Relaxed structures: P63/mmc LaSeF(10-14) on Pm-3m BaSnO3(100)

1 cell of LaSeF(10-14) on 4 of BaSnO3(100), with [1-210] along [010]; the film is strained by −1.3% and −1.9% in the plane and +1.5% along its normal. The learned potential PET-MAD placed the film on the substrate, for up to three pairs of terminations. DFT then relaxed up to 6 Å on each side of the interface, with the rest of the substrate held and the rest of the film rigid, and the same atoms of each slab alone.

The interface (20 Ba, 22 F, 22 La, 60 O, 22 Se and 20 Sn atoms), relaxed in r2SCAN+rVV10:
166
Lattice="4.1233 0 0 0 16.4931 0 0 0 56" pbc="T T F"
O 2.059 2.06 7.497
O 2.059 6.183 7.497
O 2.059 10.307 7.497
O 2.059 14.43 7.497
Ba 0.001 -0.001 7.621
Ba 0.001 4.122 7.621
Ba 0.001 8.245 7.621
Ba 0.001 12.369 7.621
Sn 2.061 2.059 9.536
Sn 2.061 6.183 9.536
Sn 2.061 10.306 9.536
Sn 2.061 14.429 9.536
O 0 2.06 9.557
O 2.062 4.122 9.557
O 0 6.183 9.557
O 2.062 8.245 9.557
O 0 10.306 9.557
O 2.062 12.368 9.557
O 0 14.43 9.557
O 2.062 16.491 9.557
O 2.061 2.062 11.607
Ba 4.121 4.12 11.635
O 2.061 6.185 11.607
Ba 4.121 8.244 11.635
O 2.061 10.309 11.607
Ba 4.121 12.367 11.635
O 2.061 14.432 11.607
Ba 4.121 16.49 11.635
O 2.062 0 13.67
O 0 2.062 13.67
Sn 2.062 2.062 13.67
O 2.062 4.123 13.67
O 0 6.185 13.67
Sn 2.062 6.185 13.67
O 2.062 8.246 13.67
O 0 10.308 13.67
Sn 2.062 10.308 13.67
O 2.062 12.37 13.67
O 0 14.431 13.67
Sn 2.062 14.431 13.67
Ba 0 0 15.731
O 2.062 2.062 15.731
Ba 0 4.123 15.731
O 2.062 6.185 15.731
Ba 0 8.246 15.731
O 2.062 10.308 15.731
Ba 0 12.37 15.731
O 2.062 14.431 15.731
O 2.062 0 17.793
O 0 2.062 17.793
Sn 2.062 2.062 17.793
O 2.062 4.123 17.793
O 0 6.185 17.793
Sn 2.062 6.185 17.793
O 2.062 8.246 17.793
O 0 10.308 17.793
Sn 2.062 10.308 17.793
O 2.062 12.37 17.793
O 0 14.431 17.793
Sn 2.062 14.431 17.793
Ba 0 0 19.855
O 2.062 2.062 19.855
Ba 0 4.123 19.855
O 2.062 6.185 19.855
Ba 0 8.246 19.855
O 2.062 10.308 19.855
Ba 0 12.37 19.855
O 2.062 14.431 19.855
O 2.061 0.005 21.905
Sn 2.061 2.041 21.925
O 0 2.097 21.912
O 2.061 4.136 21.936
O 0 6.196 21.933
Sn 2.061 6.191 21.9
O 2.061 8.245 21.914
Sn 2.061 10.326 21.902
O 4.123 10.269 21.927
O 2.061 12.356 21.9
Sn 2.061 14.429 21.929
O 4.123 14.425 21.894
Ba 4.122 4.077 23.903
Ba 4.122 8.281 23.916
O 2.061 2.142 23.998
O 2.061 6.248 23.984
O 2.061 10.207 23.97
Ba 4.122 12.502 24.021
O 2.061 14.396 23.972
Ba 4.122 16.381 24.022
O 2.061 16.442 25.821
O 2.06 12.366 25.896
O 4.123 14.418 25.935
O 4.122 2.27 26.043
O 4.122 6.117 26.022
Sn 2.06 6.267 25.991
Sn 2.06 10.408 25.969
Sn 2.06 1.908 26.051
O 2.06 4.125 26.187
O 4.121 10.114 26.212
Sn 2.061 14.419 26.227
O 2.06 8.325 26.258
La 4.121 4.122 27.698
F 2.058 10.233 28.059
La 4.12 8.697 28.23
Se 2.06 6.31 28.582
Se 2.059 2.014 28.723
Se 2.059 14.502 28.939
F 4.119 11.039 29.265
F 4.12 4.422 30.011
La 4.119 0.077 30.23
La 2.056 11.648 30.332
Se 2.056 8.687 30.689
F 2.057 0.367 31.261
La 2.056 4.912 31.436
F 4.117 6.263 31.74
Se 4.118 2.946 32.524
Se 4.117 11.503 32.458
F 4.119 16.419 32.591
La 4.117 8.321 33.031
F 2.055 9.323 33.672
La 2.057 0.826 33.76
Se 2.056 6.236 34.272
Se 2.057 14.482 34.273
F 2.057 3.158 34.875
La 2.053 11.392 34.868
La 4.12 4.207 35.485
F 4.115 12.44 35.473
Se 4.118 1.122 36.085
Se 4.117 9.368 36.085
F 4.119 6.291 36.688
La 4.115 14.525 36.681
La 2.058 7.339 37.297
F 2.054 15.572 37.285
Se 2.057 4.254 37.898
Se 2.056 12.5 37.898
La 2.053 1.164 38.494
F 2.057 9.423 38.5
F 4.115 2.212 39.098
La 4.12 10.472 39.11
Se 4.118 7.387 39.711
Se 4.117 15.633 39.711
La 4.115 4.297 40.306
F 4.119 12.555 40.313
F 2.054 5.344 40.911
La 2.058 13.604 40.923
Se 2.056 2.272 41.523
Se 2.057 10.519 41.523
La 2.053 7.429 42.119
F 2.057 15.688 42.126
La 4.12 0.206 42.714
F 4.116 8.436 42.748
Se 4.112 5.361 43.353
Se 4.117 13.716 43.367
F 4.118 2.282 43.928
La 4.119 10.622 43.967
F 2.058 11.649 44.384
La 2.057 3.298 44.64
Se 2.055 0.243 45.177
Se 2.053 8.515 45.153
F 2.055 5.505 45.931
La 2.056 13.497 45.921
La 4.115 6.585 45.989
Se 4.119 11.631 46.76
Se 4.115 3.467 46.909
F 4.112 14.804 46.968
La 4.115 0.604 47.407
F 2.055 0.435 48.522

The strained slab of P63/mmc LaSeF(10-14) alone (22 F, 22 La and 22 Se atoms), relaxed in r2SCAN+rVV10:
66
Lattice="4.1233 0 0 0 16.4931 0 0 0 34.56" pbc="T T F"
F 2.042 8.129 6.664
La 4.104 7.92 7.769
F 4.103 10.192 8.236
Se 4.105 5.053 8.278
Se 4.105 13.334 8.382
La 4.105 1.978 9.199
F 2.043 3.043 9.24
La 2.044 11.477 9.296
Se 2.043 0.016 9.992
Se 2.042 8.273 10.004
La 2.043 5.204 10.564
F 2.043 13.36 10.771
F 4.104 6.24 11.243
La 4.105 14.395 11.164
Se 4.104 11.293 11.809
Se 4.105 3.144 11.85
F 4.105 0.062 12.405
La 4.104 8.307 12.467
La 2.043 1.034 13.095
F 2.042 9.314 13.074
Se 2.042 6.265 13.653
Se 2.044 14.512 13.654
La 2.04 11.422 14.249
F 2.044 3.188 14.256
La 4.106 4.236 14.866
F 4.102 12.47 14.854
Se 4.105 1.151 15.466
Se 4.104 9.398 15.466
F 4.105 6.32 16.069
La 4.102 14.555 16.062
La 2.045 7.369 16.678
F 2.041 15.602 16.666
Se 2.044 4.284 17.279
Se 2.042 12.53 17.279
La 2.04 1.194 17.875
F 2.044 9.453 17.881
F 4.102 2.242 18.479
La 4.106 10.501 18.491
Se 4.105 7.417 19.092
Se 4.104 15.663 19.092
La 4.102 4.327 19.687
F 4.105 12.585 19.694
F 2.041 5.374 20.292
La 2.045 13.634 20.304
Se 2.042 2.302 20.904
Se 2.044 10.549 20.904
La 2.04 7.459 21.5
F 2.044 15.718 21.507
La 4.107 0.236 22.095
F 4.103 8.466 22.129
Se 4.099 5.39 22.734
Se 4.104 13.746 22.748
F 4.105 2.312 23.309
La 4.106 10.652 23.348
F 2.045 11.678 23.765
La 2.044 3.327 24.021
Se 2.04 8.545 24.534
Se 2.042 0.272 24.558
F 2.042 5.535 25.312
La 2.043 13.527 25.302
La 4.102 6.614 25.371
Se 4.106 11.66 26.142
Se 4.102 3.497 26.29
F 4.099 14.833 26.349
La 4.102 0.634 26.788
F 2.042 0.465 27.903

The interface (20 Ba, 22 F, 22 La, 60 O, 22 Se and 20 Sn atoms), relaxed in r2SCAN+rVV10:
166
Lattice="4.1233 0 0 0 16.4931 0 0 0 56" pbc="T T F"
Sn 2.06 2.06 7.479
O 4.122 2.059 7.461
O 2.064 4.122 7.461
Sn 2.06 6.184 7.479
O 4.122 6.182 7.461
O 2.064 8.245 7.461
Sn 2.06 10.307 7.479
O 4.122 10.305 7.461
O 2.064 12.368 7.461
Sn 2.06 14.43 7.479
O 4.122 14.429 7.461
O 2.064 16.491 7.461
O 2.062 2.061 9.505
Ba 4.122 4.12 9.452
O 2.062 6.184 9.505
Ba 4.122 8.243 9.452
O 2.062 10.307 9.505
Ba 4.122 12.366 9.452
O 2.062 14.43 9.505
Ba 4.122 16.49 9.452
O 0.001 2.061 11.562
Sn 2.062 2.06 11.567
O 2.064 4.122 11.562
O 0.001 6.184 11.562
Sn 2.062 6.183 11.567
O 2.064 8.245 11.562
O 0.001 10.308 11.562
Sn 2.062 10.306 11.567
O 2.064 12.368 11.562
O 0.001 14.431 11.562
Sn 2.062 14.43 11.567
O 2.064 16.491 11.562
Ba 0 0 13.622
O 2.062 2.062 13.622
Ba 0 4.123 13.622
O 2.062 6.185 13.622
Ba 0 8.246 13.622
O 2.062 10.308 13.622
Ba 0 12.37 13.622
O 2.062 14.431 13.622
O 2.062 0 15.684
O 0 2.062 15.684
Sn 2.062 2.062 15.684
O 2.062 4.123 15.684
O 0 6.185 15.684
Sn 2.062 6.185 15.684
O 2.062 8.246 15.684
O 0 10.308 15.684
Sn 2.062 10.308 15.684
O 2.062 12.37 15.684
O 0 14.431 15.684
Sn 2.062 14.431 15.684
Ba 0 0 17.745
O 2.062 2.062 17.745
Ba 0 4.123 17.745
O 2.062 6.185 17.745
Ba 0 8.246 17.745
O 2.062 10.308 17.745
Ba 0 12.37 17.745
O 2.062 14.431 17.745
O 2.062 0 19.807
O 0 2.062 19.807
Sn 2.062 2.062 19.807
O 2.062 4.123 19.807
O 0 6.185 19.807
Sn 2.062 6.185 19.807
O 2.062 8.246 19.807
O 0 10.308 19.807
Sn 2.062 10.308 19.807
O 2.062 12.37 19.807
O 0 14.431 19.807
Sn 2.062 14.431 19.807
Ba 0 4.139 21.827
O 2.062 6.123 21.813
Ba 0 8.267 21.848
Ba 0 0.041 21.857
O 2.062 1.891 21.932
O 2.062 10.419 21.856
Ba 0 12.294 21.873
O 2.062 14.527 21.913
O 0 6.196 23.728
O 2.062 8.261 23.703
O 2.062 4.066 23.782
Sn 2.062 6.257 23.844
O 0 10.368 23.837
Sn 2.062 10.268 23.944
Sn 2.062 14.403 23.924
O 0 1.926 24.032
Sn 2.062 2.039 24.042
O 2.062 12.431 23.98
O 0 14.456 24.294
O 2.062 16.392 24.331
Ba 0 4.343 25.602
O 2.062 6.147 25.823
O 2.062 10.172 25.921
O 2.062 2.241 26.145
Ba 0 12.089 26.116
Ba 0.001 0.027 26.201
Ba 0.001 8.243 26.22
O 2.062 13.38 27.219
F 0.001 3.977 28.036
La 2.063 2.846 28.55
Se 2.063 0.008 28.851
Se 2.062 8.043 28.867
F 2.063 5.052 29.33
La 2.063 13.344 29.382
F 0.002 14.458 29.835
La 0.001 6.156 30.106
Se 0.002 11.32 30.451
Se 0.001 2.981 30.807
F 0.002 8.217 31.294
La 0.002 16.416 31.293
La 2.064 9.316 31.696
F 2.063 0.986 31.9
Se 2.062 6.148 32.463
Se 2.064 14.437 32.472
F 2.064 11.37 32.984
La 2.063 3.078 33.145
La 0.002 12.381 33.646
F 0.001 4.143 33.713
Se 0.001 1.081 34.276
Se 0.003 9.328 34.276
La 4.122 6.237 34.872
F 0.003 14.496 34.879
F 2.061 7.285 35.477
La 2.065 15.545 35.488
Se 2.063 4.213 36.089
Se 2.064 12.46 36.089
F 2.064 1.136 36.691
La 2.061 9.37 36.685
La 0.004 2.184 37.301
F 0 10.418 37.289
Se 0.001 7.345 37.901
Se 0.003 15.592 37.902
F 0.003 4.268 38.504
La 4.122 12.502 38.497
La 2.065 5.316 39.114
F 2.061 13.55 39.102
Se 2.064 2.232 39.714
Se 2.063 10.478 39.714
F 2.064 7.4 40.317
La 2.061 15.635 40.31
F 0 0.189 40.915
La 0.004 8.449 40.926
Se 0.003 5.364 41.527
Se 0.001 13.61 41.527
La 4.122 2.274 42.123
F 0.003 10.533 42.129
La 2.066 11.545 42.718
F 2.061 3.281 42.751
Se 2.058 0.206 43.356
Se 2.063 8.562 43.371
F 2.064 13.62 43.932
La 2.065 5.467 43.97
F 0.004 6.494 44.388
La 0.003 14.636 44.643
Se 4.122 3.36 45.157
Se 0.001 11.581 45.181
F 0.001 0.35 45.935
La 0.002 8.342 45.925
La 2.061 1.43 45.993
Se 2.065 6.476 46.764
Se 2.061 14.805 46.912
F 2.058 9.649 46.972
La 2.061 11.942 47.411
F 0.001 11.773 48.525
